Relaxed crystal structures

BaHSI (P63mc), relaxed in r2SCAN+rVV10:
{"group": "P6_3mc", "cell": {"a": 5.213, "c": 11.252}, "sites": [["Ba", "2b", "1/3", "2/3", 0], ["H", "2a", 0, 0, 0.1905], ["S", "2a", 0, 0, 0.0712], ["I", "2b", "1/3", "2/3", 0.32]]}

BaMgH4 (Cmcm), relaxed in r2SCAN+rVV10:
{"group": "Cmcm", "cell": {"a": 4.149, "b": 13.586, "c": 5.66}, "sites": [["Ba", "4c", 0, 0.3637, 0.25], ["Mg", "4c", 0, 0.097, 0.25], ["H", "4a", 0, 0, 0], ["H", "4c", 0, 0.5839, 0.25], ["H", "8f", 0, 0.19, 0.0072]]}

Ba2H3I (P-3m1), relaxed in r2SCAN+rVV10:
{"group": "P-3m1", "cell": {"a": 4.482, "c": 8.01}, "sites": [["Ba", "2d", "1/3", "2/3", 0.1849], ["H", "1a", 0, 0, 0], ["H", "2d", "1/3", "2/3", 0.8545], ["I", "1b", 0, 0, 0.5]]}

BaHSBr (P63mc), relaxed in r2SCAN+rVV10:
{"group": "P6_3mc", "cell": {"a": 5.201, "c": 9.885}, "sites": [["Ba", "2b", "1/3", "2/3", 0], ["H", "2a", 0, 0, 0.2236], ["S", "2a", 0, 0, 0.088], ["Br", "2b", "1/3", "2/3", 0.3359]]}

BaHSBr (R3m), relaxed in r2SCAN+rVV10:
{"group": "R3m", "cell": {"a": 5.191, "c": 15.385}, "sites": [["Ba", "3a", 0, 0, 0], ["Br", "3a", 0, 0, 0.2199], ["S", "3a", 0, 0, 0.7171], ["H", "3a", 0, 0, 0.8039]]}

BaHSBr (Cm), relaxed in r2SCAN+rVV10:
{"group": "Cm", "cell": {"a": 9.09, "b": 5.157, "c": 5.719, "beta": 118.76}, "sites": [["Ba", "2a", 0, 0, 0], ["Br", "2a", 0.2215, 0, 0.672], ["S", "2a", 0.7176, 0, 0.1662], ["H", "2a", 0.7375, 0, 0.414]]}

BaH2S2 (Cmc21), relaxed in r2SCAN+rVV10:
{"group": "Cmc2_1", "cell": {"a": 4.965, "b": 9.582, "c": 9.343}, "sites": [["Ba", "4a", 0, 0.3476, 0], ["S", "4a", 0, 0.0266, 0.0981], ["H", "4a", 0, 0.9695, 0.2298], ["S", "4a", 0, 0.3173, 0.3509], ["H", "4a", 0, 0.2034, 0.2633]]}

BaHSeI (P63mc), relaxed in r2SCAN+rVV10:
{"group": "P6_3mc", "cell": {"a": 5.407, "c": 10.978}, "sites": [["Ba", "2b", "1/3", "2/3", 0], ["H", "2a", 0, 0, 0.2104], ["Se", "2a", 0, 0, 0.0773], ["I", "2b", "1/3", "2/3", 0.3273]]}

Ba(BH4)I (R3m), relaxed in r2SCAN:
{"group": "R3m", "cell": {"a": 5.041, "c": 17.487}, "sites": [["Ba", "3a", 0, 0, 0], ["I", "3a", 0, 0, 0.2155], ["B", "3a", 0, 0, 0.7164], ["H", "3a", 0, 0, 0.6463], ["H", "9b", 0.8681, 0.1319, 0.7397]]}

Ba(BH4)Br (R3m), relaxed in r2SCAN:
{"group": "R3m", "cell": {"a": 5.085, "c": 14.947}, "sites": [["Ba", "3a", 0, 0, 0], ["Br", "3a", 0, 0, 0.2273], ["B", "3a", 0, 0, 0.728], ["H", "3a", 0, 0, 0.6461], ["H", "9b", 0.8691, 0.1309, 0.755]]}

Ba(BH4)Br (R3m), relaxed in r2SCAN+rVV10:
{"group": "R3m", "cell": {"a": 5.092, "c": 14.411}, "sites": [["Ba", "3a", 0, 0, 0], ["Br", "3a", 0, 0, 0.2305], ["B", "3a", 0, 0, 0.7324], ["H", "3a", 0, 0, 0.6473], ["H", "9b", 0.869, 0.131, 0.7603]]}

BaHS(BH4) (Cm), relaxed in r2SCAN+rVV10:
{"group": "Cm", "cell": {"a": 8.762, "b": 5.087, "c": 5.665, "beta": 122.05}, "sites": [["Ba", "2a", 0, 0, 0], ["S", "2a", 0.2398, 0, 0.6718], ["H", "2a", 0.3746, 0, 0.6242], ["B", "2a", 0.7408, 0, 0.1882], ["H", "2a", 0.6587, 0, 0.9328], ["H", "2a", 0.6346, 0, 0.265], ["H", "4b", 0.8357, 0.1963, 0.2739]]}

BaHS(BH4) (Cm), relaxed in r2SCAN:
{"group": "Cm", "cell": {"a": 9.54, "b": 4.882, "c": 6.25, "beta": 125.96}, "sites": [["Ba", "2a", 0, 0, 0], ["S", "2a", 0.2565, 0, 0.6358], ["H", "2a", 0.3714, 0, 0.5771], ["B", "2a", 0.7496, 0, 0.1413], ["H", "2a", 0.6605, 0, 0.8993], ["H", "2a", 0.6586, 0, 0.2189], ["H", "4b", 0.8407, 0.2049, 0.2246]]}

BaAlH4Br (R3m), relaxed in r2SCAN:
{"group": "R3m", "cell": {"a": 5.177, "c": 18.003}, "sites": [["Ba", "3a", 0, 0, 0], ["Br", "3a", 0, 0, 0.2475], ["Al", "3a", 0, 0, 0.7779], ["H", "3a", 0, 0, 0.8649], ["H", "9b", 0.8353, 0.1647, 0.7399]]}

Ba3H2S2Br4 (R3m), relaxed in r2SCAN+rVV10:
{"group": "R3m", "cell": {"a": 5.269, "c": 42.433}, "sites": [["Ba", "3a", 0, 0, 0], ["Ba", "3a", 0, 0, 0.4466], ["Ba", "3a", 0, 0, 0.2242], ["S", "3a", 0, 0, 0.689], ["H", "3a", 0, 0, 0.7206], ["S", "3a", 0, 0, 0.8024], ["H", "3a", 0, 0, 0.8341], ["Br", "3a", 0, 0, 0.0789], ["Br", "3a", 0, 0, 0.525], ["Br", "3a", 0, 0, 0.9152], ["Br", "3a", 0, 0, 0.2999]]}

Ba2(BH4)Br3 (R3m), relaxed in r2SCAN+rVV10:
{"group": "R3m", "cell": {"a": 5.372, "c": 26.196}, "sites": [["Ba", "3a", 0, 0, 0], ["Ba", "3a", 0, 0, 0.4953], ["B", "3a", 0, 0, 0.3732], ["H", "3a", 0, 0, 0.3265], ["H", "9b", 0.1241, 0.8759, 0.3889], ["Br", "3a", 0, 0, 0.1243], ["Br", "3a", 0, 0, 0.8731], ["Br", "3a", 0, 0, 0.6221]]}

BaH(BH4) (R3m), relaxed in r2SCAN:
{"group": "R3m", "cell": {"a": 4.676, "c": 13.541}, "sites": [["Ba", "3a", 0, 0, 0], ["B", "3a", 0, 0, 0.2226], ["H", "3a", 0, 0, 0.3128], ["H", "9b", 0.1428, 0.8572, 0.194], ["H", "3a", 0, 0, 0.7096]]}

BaH(BH4) (F-43m), relaxed in r2SCAN+rVV10:
{"group": "F-43m", "cell": {"a": 6.871}, "sites": [["Ba", "4a", 0, 0, 0], ["B", "4c", 0.25, 0.25, 0.25], ["H", "4d", 0.75, 0.75, 0.75], ["H", "16e", 0.3527, 0.3527, 0.3527]]}

BaHSI (R3m), relaxed in r2SCAN+rVV10:
{"group": "R3m", "cell": {"a": 5.275, "c": 16.56}, "sites": [["Ba", "3a", 0, 0, 0], ["I", "3a", 0, 0, 0.2115], ["S", "3a", 0, 0, 0.7084], ["H", "3a", 0, 0, 0.6267]]}
